Relaxed structures: amorphous SiO2/HfO2 with an oxide layer of 75% Ho and 25% Dy

Each slab has the added oxide between SiO2 below and HfO2 above. Learned potentials melted, quenched and relaxed it. DFT then relaxed only its middle, for up to 12 steps.

A slab (Dy2Hf24Ho6O108Si24), relaxed in r2SCAN:
164
Lattice="10.5 0 0 0 10.5 0 0 0 29" pbc="T T F"
O 4.016 4.548 5.28
O 1.372 5.433 5.399
O 9.2 5.596 5.352
O 5.059 8.904 5.361
O 6.581 5.103 5.486
O 3.246 7.139 5.459
O 7.426 7.683 5.525
O 5.934 2.507 5.644
O 7.062 10.428 5.598
O 8.515 2.015 5.747
O 2.529 9.743 5.738
O 0.161 3.307 5.92
Si 2.9 5.617 5.867
Si 7.759 6.128 5.934
O 0.315 0.647 6.05
Si 5.436 4.038 5.951
Si 3.629 8.592 6.031
Si 6.535 8.962 6.027
Si 0.003 4.905 6.073
Si 7.073 1.446 6.177
Si 9.963 1.967 6.45
Si 1.467 10.311 6.823
O 2.956 5.472 7.492
O 7.894 6.068 7.545
O 0.84 8.974 7.541
O 5.168 4.098 7.566
O 10.377 5.223 7.672
O 3.792 8.636 7.667
O 6.391 8.9 7.666
O 7.075 1.338 7.796
O 2.117 0.875 7.896
O 5.305 6.587 8.026
O 9.82 1.981 8.07
Si 4.356 5.309 8.291
O 4.625 1.343 8.375
Si 5.158 8.145 8.408
Si 9.157 5.873 8.525
Si 3.128 1.454 8.929
O 9.623 7.383 8.929
Si 10.434 8.798 8.922
O 9.383 10.041 8.929
Si 6.211 1.743 9.131
O 2.648 2.994 9.076
Si 9.127 1.095 9.317
O 8.762 4.986 9.787
O 4.068 5.013 9.891
O 5.189 8.598 9.929
O 7.59 1.149 9.979
O 5.898 2.959 10.117
O 2.922 0.707 10.37
Si 2.88 3.911 10.353
O 0.682 8.824 10.356
O 10.03 1.589 10.602
O 1.653 4.657 10.951
Si 8.65 5.154 11.385
Si 5.275 9.145 11.432
O 3.629 2.905 11.518
O 5.133 0.349 11.629
Si 3.677 1.218 11.693
Ho 5.487 4.292 11.861
O 7.192 5.447 11.891
O 9.717 6.253 11.938
O 9.233 3.744 12.04
Si 9.727 2.135 12.096
O 3.934 8.493 12.098
O 6.68 8.914 12.13
Ho 0.063 8.16 12.184
O 4.149 5.839 12.754
O 1.751 7.051 12.759
O 8.682 1.182 12.854
O 0.599 2.397 12.937
Dy 0.748 4.755 12.851
Si 3.361 7.235 12.902
O 3.166 0.924 13.146
Ho 6.922 0.139 13.363
O 5.469 3.763 14.095
O 2.229 4.141 14.528
O 3.474 7.472 14.539
O 5.245 9.266 14.545
Ho 1.966 1.869 14.578
O 0.235 8.827 14.695
O 10.167 5.532 14.771
O 7.699 8.957 14.917
Ho 4.214 5.393 15.033
O 6.312 6.711 15.115
O 6.134 1.009 15.246
Si 6.235 8.28 15.338
O 2.622 10.127 15.445
Hf 1.949 8.198 15.632
O 8.999 0.853 15.763
Hf 6 2.905 15.824
O 0.263 2.699 15.864
Hf 9.312 9.424 15.95
Hf 4.487 0.035 15.985
O 3.835 2.053 15.998
O 8.028 3.299 16.001
Dy 8.258 5.741 15.986
Hf 0.974 4.711 16.068
Si 9.287 2.298 16.421
O 2.183 6.271 16.439
O 5.495 4.719 16.686
O 9.202 7.624 16.933
O 5.813 8.65 16.932
O 9.789 4.794 17.234
O 2.37 3.876 17.497
O 2.044 8.585 17.56
O 3.996 0.3 17.948
O 5.599 2.572 17.878
O 9.655 9.954 17.942
O 9.407 2.158 18.077
Hf 3.525 2.344 18.068
O 7.208 6.118 18.232
Hf 5.932 4.484 18.744
O 1.672 1.072 18.773
Hf 5.968 7.708 18.796
O 4.657 6.173 18.918
Hf 9.637 7.996 18.869
Ho 2.522 5.44 19.023
Hf 2.661 9.709 19.018
Hf 9.593 4.503 19.145
O 0.192 6.326 19.164
Hf 10.287 0.798 19.251
O 4.075 3.686 19.545
O 7.728 3.801 19.583
O 7.776 8.442 19.559
O 4.318 8.729 19.597
O 0.72 3.586 19.654
O 0.68 9.173 19.68
O 2.516 4.976 21.224
O 6.018 4.977 21.223
O 9.516 4.976 21.222
O 2.514 10.228 21.235
O 6.017 10.227 21.233
O 9.514 10.228 21.238
O 2.516 2.447 21.422
O 6.013 2.449 21.424
O 9.514 2.449 21.424
O 2.516 7.702 21.428
O 6.014 7.701 21.427
O 9.515 7.701 21.428
Hf 0.765 3.562 21.705
Hf 4.265 3.562 21.707
Hf 7.764 3.563 21.705
Hf 0.765 8.816 21.72
Hf 4.266 8.814 21.718
Hf 7.765 8.815 21.719
Hf 2.515 0.979 22.817
Hf 6.014 0.977 22.817
Hf 9.513 0.981 22.819
Hf 2.515 6.224 22.81
Hf 6.014 6.224 22.81
Hf 9.514 6.223 22.81
O 0.765 2.124 23.234
O 4.263 2.122 23.238
O 7.763 2.124 23.236
O 0.765 4.928 23.18
O 4.266 4.928 23.18
O 7.768 4.929 23.18
O 0.765 7.368 23.239
O 4.263 7.368 23.24
O 7.763 7.369 23.238
O 0.766 10.182 23.195
O 4.269 10.18 23.192
O 7.763 10.182 23.194

A slab (Dy2Hf24Ho6O108Si24), relaxed in r2SCAN:
164
Lattice="10.5 0 0 0 10.5 0 0 0 29" pbc="T T F"
O 6.726 3.791 5.05
O 4.233 2.712 5.12
O 1.91 1.123 5.509
O 9.252 4.657 5.546
Si 5.255 3.833 5.735
O 4.84 5.424 5.713
O 0.233 6.815 5.863
O 0.331 9.541 5.885
Si 3.357 1.663 6.036
Si 7.985 3.82 6.078
O 4.16 0.255 6.264
O 8.543 8.26 6.338
O 8.288 2.269 6.396
Si 10.364 5.351 6.501
Si 10.164 8.204 6.498
Si 1.011 0.326 6.611
O 1.026 4.237 6.644
O 6.202 9.382 6.737
O 4.175 7.852 6.87
Si 4.406 6.244 7.079
Si 4.647 9.438 7.117
O 10.489 1.35 7.316
O 2.946 2.609 7.317
O 5.408 3.419 7.331
Si 7.622 9.087 7.391
O 7.623 4.59 7.468
O 3.037 5.492 7.47
Si 8.918 1.454 7.634
Si 2.288 4.052 7.645
O 8.337 10.475 7.728
O 1.908 10.267 7.835
O 9.9 5.67 8.033
O 10.433 8.205 8.112
Si 6.268 4.406 8.321
O 5.475 5.844 8.288
O 4.267 9.809 8.658
O 7.386 8.302 8.776
O 8.599 2.178 9.032
Si 10.288 6.881 9.039
O 1.867 3.846 9.172
Si 2.79 10.333 9.181
O 2.738 1.339 9.797
O 6.682 3.824 9.781
O 1.108 6.561 9.886
Si 7.628 2.562 10.235
O 9.166 7.213 10.198
Si 2.227 2.781 10.31
Si 7.799 8.078 10.316
O 2.114 9.414 10.364
O 6.678 1.345 10.62
O 7.877 9.555 10.968
O 10.386 0.372 11.089
O 3.443 3.455 11.129
O 0.882 2.788 11.215
O 6.832 7.165 11.296
O 8.781 2.778 11.441
Si 1.146 9.944 11.624
Si 6.834 0.084 11.688
Si 10.175 1.831 11.747
Ho 1.846 6.851 11.807
O 5.394 9.993 11.968
O 0.63 8.593 12.354
Si 4.098 3.891 12.51
O 2.072 0.348 12.572
O 5.66 3.497 12.594
O 3.78 5.503 12.69
Si 7.176 7.083 12.894
O 7.425 0.853 13.013
O 0.571 5.838 13.166
O 10.231 1.915 13.338
O 8.226 5.897 13.33
O 3.511 7.931 13.262
Dy 9.719 4.156 13.446
O 7.848 8.407 13.45
Ho 3.874 10.111 13.424
O 3.263 3.182 13.746
O 5.873 6.644 13.84
Hf 6.653 2.403 13.925
Si 4.236 6.627 13.866
Ho 9.773 7.582 14.003
O 4.956 1.341 14.496
O 7.986 3.585 14.756
Si 4.148 2.655 15.049
Ho 1.063 1.582 15.12
O 0.408 3.698 15.173
O 1.163 7.391 15.173
O 2.673 10.478 15.236
O 5.398 3.649 15.328
O 3.796 6.197 15.337
Dy 1.664 5.323 15.708
Ho 7.098 5.378 15.657
O 0.043 10.188 15.659
O 8.882 6.8 15.921
Hf 1.678 8.998 16.062
O 3.061 2.684 16.229
O 5.752 7.963 17.395
O 0.447 1.821 17.49
O 8.196 4.899 17.534
O 2.944 8.316 17.459
O 5.413 1.908 17.588
O 5.559 5.107 17.584
O 0.283 5.182 17.617
O 2.924 5.16 17.575
Ho 9.601 10.4 17.611
O 0.401 8.489 17.685
O 8.254 1.59 17.815
Hf 4.254 3.463 17.865
Hf 4.217 6.812 17.895
Hf 9.384 6.918 17.887
O 8.325 8.778 18.032
Hf 9.421 3.319 18.06
Hf 6.643 1.704 19.085
O 2.711 3.185 19.149
Hf 6.676 8.447 19.066
O 2.628 10.397 19.089
Hf 1.54 1.496 19.234
Hf 1.58 5.136 19.201
Hf 6.858 5.054 19.218
Hf 1.724 8.576 19.236
O 7.965 6.726 19.34
O 7.987 3.373 19.515
O 2.784 6.826 19.48
O 6.017 10.329 19.549
O 0.174 3.403 19.642
O 5.407 3.425 19.648
O 0.224 6.812 19.637
O 0.099 10.436 19.629
O 5.401 6.783 19.654
O 1.361 1.603 21.308
O 6.611 1.605 21.307
O 1.359 5.093 21.309
O 6.61 5.096 21.309
O 1.357 8.594 21.305
O 6.607 8.599 21.304
O 4.084 1.596 21.508
O 9.332 1.597 21.502
O 4.081 5.093 21.509
O 9.331 5.096 21.505
O 4.079 8.592 21.502
O 9.33 8.597 21.496
Hf 5.198 3.345 21.796
Hf 10.448 3.346 21.792
Hf 5.193 6.843 21.791
Hf 10.444 6.846 21.788
Hf 5.193 10.344 21.789
Hf 10.445 10.347 21.788
Hf 2.609 1.593 22.895
Hf 7.859 1.595 22.892
Hf 2.608 5.091 22.897
Hf 7.859 5.096 22.894
Hf 2.606 8.59 22.892
Hf 7.858 8.596 22.888
O 1.314 3.346 23.27
O 3.757 3.341 23.321
O 6.565 3.349 23.271
O 9.007 3.344 23.315
O 1.311 6.843 23.264
O 3.752 6.843 23.319
O 9.004 6.849 23.314
O 6.563 6.85 23.262
O 1.311 10.347 23.262
O 3.751 10.338 23.315
O 6.562 10.349 23.261
O 9.003 10.344 23.313

A slab (Dy2Hf24Ho6O108Si24), relaxed in r2SCAN:
164
Lattice="10.5 0 0 0 10.5 0 0 0 30" pbc="T T F"
O 2.177 1.953 5.453
O 4.917 3.121 5.715
O 10.025 1.533 5.871
O 7.594 2.522 5.967
O 1.139 9.95 5.973
O 7.888 10.375 6.1
Si 1.027 1.058 6.231
Si 3.613 2.255 6.226
O 4.228 0.771 6.4
Si 8.544 1.323 6.516
O 7.317 7.693 6.497
Si 6.32 3.353 6.552
O 6.665 4.953 6.559
O 0.892 7.412 6.712
O 9.104 5.886 6.833
O 3.289 8.769 6.851
Si 1.653 8.799 7.02
O 0.946 4.78 7.054
Si 7.544 6.204 7.14
Si 7.343 9.203 7.1
Si 0.102 6.146 7.361
Si 4.272 9.977 7.37
O 3.107 3.1 7.526
O 5.803 9.532 7.492
O 1.308 1.248 7.837
O 6.145 2.661 8.03
Si 2.081 4.221 8.061
O 8.712 1.345 8.16
O 3.034 5.487 8.417
O 8.376 9.32 8.38
O 1.35 9.315 8.562
O 7.179 6.339 8.719
O 3.615 0.023 8.755
Si 2.012 0.276 8.948
O 10.498 6.438 8.941
Si 8.544 0.18 9.284
O 1.363 3.681 9.399
O 5.363 4.622 9.414
Si 5.666 3.047 9.555
O 4.731 7.065 9.638
Si 3.382 6.138 9.837
Si 6.012 6.05 9.768
O 9.949 0.418 10.111
O 4.418 2.233 10.141
O 9.304 3.656 10.199
O 2.155 7.231 10.22
O 7.259 0.218 10.261
Si 0.566 6.836 10.425
O 2.185 0.778 10.487
Si 0.358 3.889 10.62
O 6.839 2.955 10.672
Si 3.735 1.112 11.143
O 4.748 10.297 11.138
O 0.492 5.396 11.243
O 3.484 5.383 11.23
O 6.601 6.071 11.255
Si 8.254 3.151 11.353
O 10.498 8.021 11.383
Si 10.277 1.182 11.522
Si 6.342 10.183 11.537
O 0.62 2.65 11.695
O 6.73 8.6 11.68
O 8.824 1.762 11.996
Dy 3.165 7.233 12.406
Si 6.502 7.203 12.43
O 0.322 0.066 12.507
O 3.52 1.565 12.641
O 8.43 4.188 12.579
Si 0.282 8.946 12.784
O 6.621 0.401 12.911
O 5.128 7.129 13.264
O 1.75 8.588 13.341
O 7.71 6.709 13.424
Si 7.796 5.066 13.802
O 9.694 8.728 13.911
O 2.495 5.999 13.971
O 6.34 4.596 14.175
Ho 0.075 3.418 14.396
Ho 4.271 4.898 14.513
Ho 3.615 0.939 14.712
Ho 7.469 0.639 14.845
O 9.002 5.168 14.86
O 9.127 2.119 15.139
O 1.968 2.421 15.07
O 5.571 1.665 15.281
Ho 8.866 7.466 15.37
O 3.656 9.356 15.389
Dy 2.224 7.622 15.498
O 7.255 9.018 15.515
O 4.161 6.504 15.991
O 0.307 6.843 16.158
Ho 5.384 8.483 16.3
O 4.01 3.86 16.419
O 0.263 3.87 16.482
O 7.289 3.736 16.788
O 7.414 1.213 17.126
O 3.673 1.363 17.124
Hf 5.603 2.585 17.122
Hf 2.005 2.667 17.122
Hf 9.065 2.639 17.189
O 0.341 1.425 17.293
Hf 0.321 5.579 17.719
O 8.693 6.918 17.703
Hf 3.904 5.521 17.814
O 2.304 7.069 17.794
O 5.784 6.924 17.881
O 2.097 4.503 18.082
Hf 7.33 5.308 18.12
O 5.508 9.694 18.22
O 5.498 4.378 18.433
O 9.177 4.416 18.351
O 9.081 9.749 18.436
O 2.039 9.807 18.466
Hf 3.759 0.344 18.948
Hf 0.298 0.295 18.997
Hf 7.338 0.279 18.954
O 5.581 1.714 19.048
O 9.001 1.77 19.139
O 2.122 1.841 19.155
Hf 9.043 7.896 19.532
Hf 2.079 7.947 19.586
Hf 5.548 7.904 19.65
O 0.305 6.333 19.652
O 3.873 6.313 19.769
O 7.365 6.296 19.871
O 0.295 8.87 19.983
O 3.839 8.946 19.977
O 7.285 8.904 19.953
O 7.337 3.626 20.637
O 0.334 3.621 20.702
O 3.832 3.614 20.709
O 0.305 1.069 20.906
O 3.859 1.062 20.894
O 7.296 1.053 20.899
Hf 2.086 2.647 21.106
Hf 5.58 2.64 21.081
Hf 9.085 2.644 21.104
O 2.068 7.066 21.522
O 5.57 7.065 21.516
O 9.082 7.062 21.521
Hf 0.34 5.529 21.72
Hf 3.84 5.532 21.719
Hf 7.345 5.53 21.718
O 2.089 4.543 22.217
O 5.59 4.546 22.216
O 9.089 4.539 22.226
O 2.073 9.637 22.198
O 5.579 9.638 22.187
O 9.073 9.633 22.201
Hf 0.319 0.235 22.746
Hf 3.82 0.238 22.736
Hf 7.321 0.237 22.747
O 2.079 1.573 22.901
O 5.577 1.573 22.903
O 9.08 1.569 22.919
Hf 2.076 7.969 23.327
Hf 5.577 7.974 23.322
Hf 9.079 7.965 23.329
O 0.33 6.714 23.465
O 3.829 6.718 23.459
O 7.33 6.72 23.456
O 0.325 9.155 24.047
O 3.832 9.16 24.039
O 7.319 9.158 24.047

A slab (Dy2Hf24Ho6O108Si24), relaxed in r2SCAN:
164
Lattice="10.5 0 0 0 10.5 0 0 0 29" pbc="T T F"
O 7.251 0.693 5.335
O 4.544 0.043 5.419
O 0.292 7.362 5.366
O 1.915 9.595 5.491
O 9.718 9.804 5.451
O 3.735 7.748 5.56
O 5.562 2.706 5.809
O 0.119 4.393 5.784
Si 0.486 8.895 5.936
Si 3.477 9.357 5.941
Si 5.759 1.071 5.972
Si 8.717 0.44 6.067
O 9.642 1.796 6.066
O 4.323 5.068 6.066
Si 0.344 5.976 6.263
Si 3.5 6.407 6.522
Si 5.507 4.121 6.681
O 1.92 6.02 6.74
Si 10.071 3.192 6.778
O 6.832 5.11 6.813
O 9.479 6.137 7.192
O 8.721 3.647 7.543
O 8.28 10.356 7.539
O 5.866 0.78 7.569
O 0.529 8.757 7.57
O 3.595 9.379 7.57
Si 8.234 5.179 7.68
O 4.152 6.838 7.949
O 0.654 3.058 7.994
O 6.113 8.684 7.955
O 5.189 3.599 8.189
Si 6.819 10.139 8.222
Si 4.563 8.34 8.374
O 0.574 0.648 8.566
Si 0.458 9.596 8.942
Si 0.342 2.107 9.232
O 8.142 5.076 9.303
O 9.281 2.261 9.69
Si 5.373 3.869 9.782
O 1.789 9.294 9.81
O 6.959 10.476 9.765
Si 8.285 3.573 10.006
O 4.472 8.534 9.988
O 9.767 9.088 9.954
O 6.78 3.029 10.183
O 3.977 3.231 10.304
O 5.537 5.308 10.41
O 1.261 2.596 10.485
O 3.137 0.884 10.757
Si 2.828 2.44 11.035
O 9.591 6.666 11.041
Si 2.132 10.173 11.121
Si 9.271 8.255 11.293
Si 7.08 10.105 11.326
O 9.167 3.948 11.359
O 7.664 8.553 11.383
Si 4.523 8.75 11.617
O 0.845 0.161 11.93
O 5.572 9.98 11.935
O 8.036 0.624 12.105
Si 9.372 5.433 12.071
O 2.987 9.187 12.101
Ho 9.807 1.793 12.47
Ho 5.893 5.732 12.476
O 4.857 7.512 12.516
O 2.767 2.927 12.574
O 9.779 8.569 12.795
O 8.011 5.574 12.894
O 0.108 5.16 13.071
O 5.319 3.784 13.192
Si 3.951 3.166 13.712
Ho 1.22 9.014 13.843
O 8.566 2.51 14.239
O 0.473 1.389 14.297
O 4.283 1.683 14.312
O 1.512 6.96 14.469
Si 0.366 5.879 14.568
O 6.389 6.224 14.787
Ho 8.389 8.432 14.762
Dy 6.419 1.698 14.851
O 9.451 6.592 14.945
O 3.215 3.874 14.985
Dy 8.302 4.635 15.035
O 7.88 0.068 15.125
O 2.686 9.975 15.059
Ho 2.345 1.647 15.515
O 0.211 4.549 15.547
O 10.249 9.462 15.491
Hf 9.518 1.163 15.645
Si 5.543 7.06 15.862
O 3.944 7.338 15.886
O 6.308 8.503 15.921
O 6.632 3.6 15.975
Hf 3.437 9.256 16.709
O 5.965 0.79 16.897
Ho 3.371 4.893 16.88
O 0.779 0.776 16.987
O 9.214 2.703 17.007
O 8.665 8.208 17.134
O 3.391 0.782 17.261
O 5.568 6.166 17.312
O 1.916 3.17 17.445
O 8.551 5.263 17.405
O 1.51 5.825 17.447
O 8.75 0.236 17.565
Hf 0.092 4.229 17.638
Hf 10.391 9.409 17.586
Hf 6.989 9.602 17.58
Hf 6.613 4.287 17.828
O 1.882 8.631 17.769
O 4.728 3.459 17.996
O 4.899 8.918 18.137
Hf 5.14 1.521 18.596
Hf 1.664 1.514 18.716
Hf 8.65 6.825 18.758
O 7.073 2.72 18.912
Hf 8.812 1.707 18.955
Hf 1.538 6.961 19.037
O 10.288 7.997 19.07
O 7.133 8.133 19.069
O 0.02 2.772 19.153
Hf 5.329 7.273 19.214
O 0.066 0.226 19.339
O 6.82 0.294 19.327
O 10.418 5.536 19.339
O 3.492 6.284 19.279
O 6.863 5.679 19.413
O 3.442 0.96 19.575
O 1.703 3.899 21.007
O 5.203 3.897 21.005
O 8.7 3.9 21.008
O 1.704 9.15 21.004
O 5.201 9.146 21.006
O 8.7 9.149 21.003
O 1.703 1.176 21.2
O 5.202 1.173 21.201
O 8.701 1.175 21.199
O 1.701 6.425 21.198
O 5.202 6.422 21.2
O 8.701 6.424 21.2
Hf 3.451 0.059 21.491
Hf 6.951 0.059 21.491
Hf 10.452 0.062 21.487
Hf 3.45 5.308 21.489
Hf 6.951 5.308 21.491
Hf 10.451 5.31 21.491
Hf 1.703 2.645 22.591
Hf 5.203 2.643 22.589
Hf 8.702 2.644 22.591
Hf 1.703 7.895 22.587
Hf 5.202 7.892 22.589
Hf 8.702 7.895 22.587
O 3.452 1.495 23.018
O 6.952 1.494 23.017
O 10.452 1.496 23.015
O 3.453 3.936 22.962
O 6.949 3.935 22.963
O 10.452 3.938 22.964
O 3.451 6.744 23.014
O 6.952 6.744 23.016
O 10.452 6.747 23.015
O 3.451 9.185 22.963
O 6.952 9.186 22.962
O 10.451 9.188 22.957

A slab (Dy2Hf24Ho6O108Si24), relaxed in r2SCAN:
164
Lattice="10.5 0 0 0 10.5 0 0 0 29" pbc="T T F"
O 6.674 5.241 5.264
O 9.338 4.465 5.404
O 5.724 2.921 5.508
O 8.583 6.984 5.493
O 5.652 0.36 5.638
O 3.814 4.537 5.719
O 0.122 8.522 5.736
O 7.84 9.416 5.732
O 0.932 2.723 5.78
Si 8.158 5.497 5.894
O 5.369 8.294 5.884
O 1.144 0.239 5.979
Si 5.435 4.437 5.963
O 3.397 1.702 6.071
O 3.029 6.829 6.1
Si 9.041 8.372 6.15
Si 5.002 1.686 6.254
Si 6.322 9.556 6.298
Si 0.051 3.935 6.358
Si 1.845 1.586 6.481
O 1.177 5.092 6.58
O 2.973 9.179 6.625
Si 1.333 9.261 6.582
Si 2.759 5.348 6.682
Si 4.019 7.942 6.716
O 5.596 4.886 7.525
O 8.157 5.403 7.521
O 5.412 1.902 7.799
O 9.838 3.473 7.753
O 8.956 8.503 7.772
O 6.14 9.698 7.916
O 1.737 1.59 8.101
O 0.969 8.95 8.139
O 4.577 7.365 8.152
O 3.217 5.222 8.264
Si 8.679 4.283 8.571
Si 4.744 5.787 8.578
O 9.903 0.354 8.834
Si 9.995 9.21 8.784
O 7.448 3.324 9.03
Si 6.269 2.177 9.118
Si 0.659 1.345 9.357
Si 6.372 9.731 9.54
O 7.062 0.829 9.693
O 9.216 5.236 9.714
O 7.381 8.482 9.925
O 10.374 2.57 10.046
O 5.364 5.699 10.03
O 5.256 2.677 10.241
O 9.869 8.641 10.279
O 1.322 0.567 10.636
O 5.254 9.697 10.664
Si 8.514 8.2 11.064
O 0.81 5.312 11.222
Si 9.696 5.327 11.233
Ho 8.76 2.046 11.257
O 3.024 3.547 11.252
Si 4.521 3.063 11.617
Si 4.96 5.902 11.594
O 3.348 6.084 11.668
O 9.042 6.767 11.763
Si 2.24 4.873 11.887
O 8.874 4.167 12.028
O 5.327 4.397 12.235
Si 1.073 0.446 12.265
O 5.923 6.881 12.369
O 8.066 9.03 12.371
O 10.13 1.242 12.713
O 4.906 1.955 12.702
Ho 5.725 9.062 12.708
O 0.873 9.389 12.726
O 2.303 0.942 13.144
O 7.559 2.07 13.223
O 1.972 4.574 13.39
Ho 7.269 4.492 13.638
Si 6.041 1.687 13.854
Dy 9.823 8.431 13.86
O 4.186 8.419 14.124
O 5.92 0.161 14.229
Ho 2.541 9.819 14.54
Hf 9.229 1.696 14.745
O 8.998 3.899 14.932
O 8.925 10.147 14.933
O 6.008 2.909 14.963
O 7.134 6.03 15.107
O 10.251 6.476 15.068
Ho 1.109 4.44 15.238
O 0.762 8.951 15.348
O 0.522 1.985 15.554
Ho 4.363 7.059 15.746
O 2.447 6.116 15.857
O 2.658 3.301 16.153
Hf 8.724 5.636 16.234
O 2.757 0.631 16.398
O 8.006 1.466 16.376
Hf 1.115 7.418 16.527
Si 1.875 1.995 16.557
O 2.931 8.535 16.606
Hf 8.526 9.945 16.947
Hf 6.475 2.757 17.028
O 9.096 7.854 17.129
O 10.482 4.924 17.266
O 7.753 4.34 17.446
O 5.228 8.069 17.509
O 5.295 0.929 17.646
O 5.101 4.099 17.583
O 10.12 0.095 17.655
Hf 3.758 9.913 17.819
O 1.313 2.228 18.099
O 0.925 7.454 18.483
O 7.334 9.691 18.678
O 7.175 2.413 19.016
Hf 0.552 4.114 19.013
O 2.356 4.716 19.045
O 2.327 10.332 19.029
O 7.661 6.772 19.12
Hf 9.649 7.631 19.16
Hf 0.57 0.636 19.325
Hf 4.176 4.2 19.253
Hf 5.989 7.794 19.273
Hf 6.21 0.753 19.437
Dy 7.661 4.572 19.632
O 5.052 5.957 19.827
O 4.883 9.532 19.784
O 4.653 2.372 19.939
O 10.088 2.488 19.9
O 9.794 5.619 19.869
O 9.965 9.453 19.958
O 0.856 0.691 21.533
O 6.104 0.682 21.528
O 0.85 4.199 21.53
O 6.098 4.185 21.523
O 0.858 7.705 21.54
O 6.106 7.681 21.531
O 3.575 0.689 21.725
O 8.825 0.689 21.729
O 3.569 4.188 21.716
O 8.822 4.195 21.723
O 3.576 7.691 21.728
O 8.828 7.693 21.735
Hf 4.685 2.439 22.005
Hf 9.935 2.444 22.01
Hf 4.689 5.938 22.006
Hf 9.94 5.943 22.019
Hf 4.691 9.439 22.012
Hf 9.944 9.444 22.024
Hf 2.102 0.692 23.118
Hf 7.351 0.687 23.116
Hf 2.101 4.192 23.113
Hf 7.347 4.188 23.111
Hf 2.107 7.693 23.123
Hf 7.352 7.686 23.12
O 3.245 2.443 23.535
O 6.05 2.439 23.482
O 8.492 2.44 23.535
O 0.801 2.451 23.484
O 0.809 5.948 23.493
O 3.251 5.938 23.534
O 6.054 5.931 23.485
O 8.497 5.936 23.544
O 3.25 9.444 23.54
O 6.055 9.435 23.489
O 8.497 9.44 23.546
O 0.807 9.451 23.504

A slab (Dy2Hf24Ho6O108Si24), relaxed in r2SCAN:
164
Lattice="10.5 0 0 0 10.5 0 0 0 29" pbc="T T F"
O 9.456 5.36 5.256
O 6.75 5.894 5.277
O 4.896 7.964 5.251
O 4.37 0.25 5.552
O 1.628 4.806 5.638
O 0.571 7.324 5.552
O 4.18 5.397 5.71
O 2.514 9.02 5.653
Si 5.356 6.507 5.871
O 6.089 2.103 6.019
O 3.513 2.834 5.997
Si 0.357 5.767 5.991
Si 4.083 9.208 5.976
O 0.042 10.028 6.006
Si 8.049 5.33 6.082
Si 1.043 8.726 6.212
Si 3.06 4.377 6.31
Si 4.574 1.642 6.37
O 7.927 3.803 6.591
O 8.487 1.21 6.788
Si 7.349 2.369 6.999
Si 9.803 0.37 7.21
O 8.207 6.273 7.403
O 5.62 6.753 7.453
O 0.142 5.611 7.612
O 4.476 9.098 7.557
O 1.114 8.47 7.805
O 0.369 1.413 7.914
O 2.906 4.525 7.934
O 4.504 1.344 7.975
O 9.441 9.755 8.339
Si 4.758 7.742 8.391
O 6.78 2.412 8.535
Si 9.351 6.058 8.517
O 3.315 7.041 8.557
Si 0.017 8.71 8.962
Si 2.876 5.612 9.123
Si 5.487 1.698 9.217
O 9.631 7.405 9.323
O 1.211 3.284 9.37
Si 0.822 1.715 9.455
O 9.373 4.821 9.555
O 5.453 7.879 9.845
O 2.048 0.749 9.887
Si 0.392 4.488 10.037
O 1.441 5.754 9.976
O 5.925 0.458 10.131
O 4.737 2.79 10.118
O 3.894 5.167 10.262
O 0.732 9.105 10.354
O 10.195 1.749 10.666
O 3.32 8.92 10.667
Si 2.068 9.922 10.86
Si 4.394 3.929 11.152
Si 4.694 8.259 11.256
O 0.212 4.194 11.613
Si 6.111 0.348 11.782
Si 10.238 2.639 12.056
O 5.616 4.492 12.071
O 5.524 9.317 12.149
O 3.233 3.567 12.244
O 4.379 6.933 12.19
O 7.594 0.487 12.312
O 2.057 10.379 12.375
O 5.1 1.391 12.463
Ho 1.192 6.27 12.695
O 1.058 2.207 12.912
O 9.033 2.751 13.049
Si 5.469 5.93 12.968
O 6.795 6.78 13.02
O 1.846 8.046 13.387
Si 2.223 3.151 13.456
O 9.823 6.322 13.492
Si 2.042 9.572 13.827
Ho 5.298 2.748 14.035
O 1.595 4.54 14.083
Ho 8.517 0.755 14.255
O 4.935 5.239 14.357
Hf 8.237 7.21 14.428
O 7.86 9.177 14.52
O 3.065 2.522 14.689
O 3.444 9.832 14.681
O 0.903 10.28 14.728
O 7.805 5.061 14.826
Ho 9.819 4.323 14.925
O 6.434 1.173 15.078
Dy 5.695 9.454 15.071
O 9.538 2.282 15.535
O 6.303 7.267 15.832
O 5.174 3.489 16.149
Dy 3.047 4.622 16.112
O 9.322 7.101 16.088
Ho 2.298 0.688 16.175
Hf 6.407 5.106 16.17
O 2.634 6.688 16.189
O 0.352 4.23 16.941
O 5.659 9.509 17.236
Ho 6.103 1.877 17.342
O 7.713 3.565 17.267
O 4.06 1.068 17.418
O 8.084 0.853 17.501
Hf 9.502 2.35 17.511
O 4.709 5.776 17.461
O 0.747 1.306 17.616
O 7.507 6.014 17.702
O 2.142 9.456 17.802
Hf 2.532 7.456 17.916
Hf 5.923 7.55 17.905
Hf 9.253 7.337 18.013
O 0.693 6.717 18.14
O 2.678 4.01 18.245
O 9.854 9.166 18.596
O 7.534 8.323 18.787
Hf 0.781 4.833 18.869
O 4.233 8.218 18.854
Hf 4.251 10.255 18.926
O 5.906 3.493 19.099
Hf 7.987 10.22 19.134
Hf 0.819 10.482 19.101
O 9.592 3.608 19.152
Hf 7.719 4.602 19.169
Hf 4.358 4.75 19.217
O 6.076 0.594 19.478
O 9.341 6.035 19.605
O 2.634 6.107 19.608
O 2.614 0.717 19.708
O 9.555 0.952 19.668
O 5.988 6.091 19.676
O 0.797 4.867 21.273
O 4.303 4.868 21.275
O 7.797 4.864 21.277
O 0.796 10.117 21.273
O 4.306 10.117 21.274
O 7.797 10.115 21.277
O 0.796 2.14 21.466
O 4.299 2.142 21.468
O 7.796 2.14 21.474
O 0.798 7.391 21.465
O 4.301 7.392 21.469
O 7.799 7.39 21.471
Hf 2.548 1.028 21.757
Hf 6.047 1.024 21.762
Hf 9.546 1.025 21.76
Hf 2.549 6.277 21.757
Hf 6.049 6.275 21.761
Hf 9.547 6.276 21.759
Hf 0.798 3.611 22.855
Hf 4.298 3.611 22.857
Hf 7.797 3.611 22.86
Hf 0.8 8.861 22.856
Hf 4.302 8.861 22.858
Hf 7.8 8.86 22.86
O 2.547 4.904 23.227
O 6.048 4.901 23.234
O 9.546 4.903 23.231
O 2.55 10.154 23.226
O 6.049 10.151 23.236
O 9.548 10.153 23.232
O 2.546 2.463 23.281
O 6.045 2.461 23.288
O 9.549 2.463 23.285
O 2.549 7.714 23.282
O 6.05 7.71 23.287
O 9.551 7.713 23.283
